Relaxed crystal structures

K3Ni2PdF9 (P4/mmm), relaxed in r2SCAN+U:
{"group": "P4/mmm", "cell": {"a": 4.113, "c": 12.252}, "sites": [["K", "1a", 0, 0, 0], ["K", "2g", 0, 0, 0.3252], ["Pd", "1d", 0.5, 0.5, 0.5], ["Ni", "2h", 0.5, 0.5, 0.1613], ["F", "1c", 0.5, 0.5, 0], ["F", "2e", 0, 0.5, 0.5], ["F", "2h", 0.5, 0.5, 0.3214], ["F", "4i", 0, 0.5, 0.1619]]}

Rb3NiPd2F9 (P4/mmm), relaxed in r2SCAN+U:
{"group": "P4/mmm", "cell": {"a": 4.239, "c": 12.637}, "sites": [["Rb", "1a", 0, 0, 0], ["Rb", "2g", 0, 0, 0.339], ["Ni", "1d", 0.5, 0.5, 0.5], ["Pd", "2h", 0.5, 0.5, 0.1709], ["F", "1c", 0.5, 0.5, 0], ["F", "2e", 0, 0.5, 0.5], ["F", "2h", 0.5, 0.5, 0.3446], ["F", "4i", 0, 0.5, 0.1695]]}

Rb3Ni2AuF9 (P4/mmm), relaxed in r2SCAN+U:
{"group": "P4/mmm", "cell": {"a": 4.142, "c": 13.222}, "sites": [["Rb", "1a", 0, 0, 0], ["Rb", "2g", 0, 0, 0.3077], ["Au", "1d", 0.5, 0.5, 0.5], ["Ni", "2h", 0.5, 0.5, 0.1527], ["F", "1c", 0.5, 0.5, 0], ["F", "2e", 0, 0.5, 0.5], ["F", "2h", 0.5, 0.5, 0.3015], ["F", "4i", 0, 0.5, 0.1537]]}

Rb5Ni2Pd3F15 (P4/mmm), relaxed in r2SCAN+U:
{"group": "P4/mmm", "cell": {"a": 4.226, "c": 20.969}, "sites": [["Rb", "2g", 0, 0, 0.1032], ["Rb", "2g", 0, 0, 0.3077], ["Rb", "1b", 0, 0, 0.5], ["Pd", "1c", 0.5, 0.5, 0], ["Pd", "2h", 0.5, 0.5, 0.2066], ["Ni", "2h", 0.5, 0.5, 0.4053], ["F", "2h", 0.5, 0.5, 0.1033], ["F", "2h", 0.5, 0.5, 0.3115], ["F", "1d", 0.5, 0.5, 0.5], ["F", "2f", 0, 0.5, 0], ["F", "4i", 0, 0.5, 0.2055], ["F", "4i", 0, 0.5, 0.4046]]}

Rb5Ni2Pd3F15 (R-3m), relaxed in r2SCAN+U:
{"group": "R-3m", "cell": {"a": 5.947, "c": 36.462}, "sites": [["Rb", "6c", 0, 0, 0.0993], ["Rb", "6c", 0, 0, 0.3004], ["Rb", "3b", 0, 0, 0.5], ["Pd", "3a", 0, 0, 0], ["Pd", "6c", 0, 0, 0.2019], ["Ni", "6c", 0, 0, 0.3993], ["F", "18h", 0.1735, 0.8265, 0.0343], ["F", "18h", 0.4922, 0.5078, 0.0977], ["F", "9d", 0.5, 0, 0.5]]}

Rb5Ni2Pd3F15 (P63/mmc), relaxed in r2SCAN+U:
{"group": "P6_3/mmc", "cell": {"a": 6.005, "c": 24.607}, "sites": [["Rb", "4f", "2/3", "1/3", 0.0499], ["Rb", "4e", 0, 0, 0.157], ["Rb", "2c", "1/3", "2/3", 0.25], ["Pd", "2a", 0, 0, 0], ["Pd", "4f", "1/3", "2/3", 0.1021], ["Ni", "4f", "2/3", "1/3", 0.196], ["F", "12k", 0.1666, 0.3332, 0.0511], ["F", "12k", 0.5071, 0.0142, 0.1518], ["F", "6h", 0.8143, 0.6286, 0.25]]}
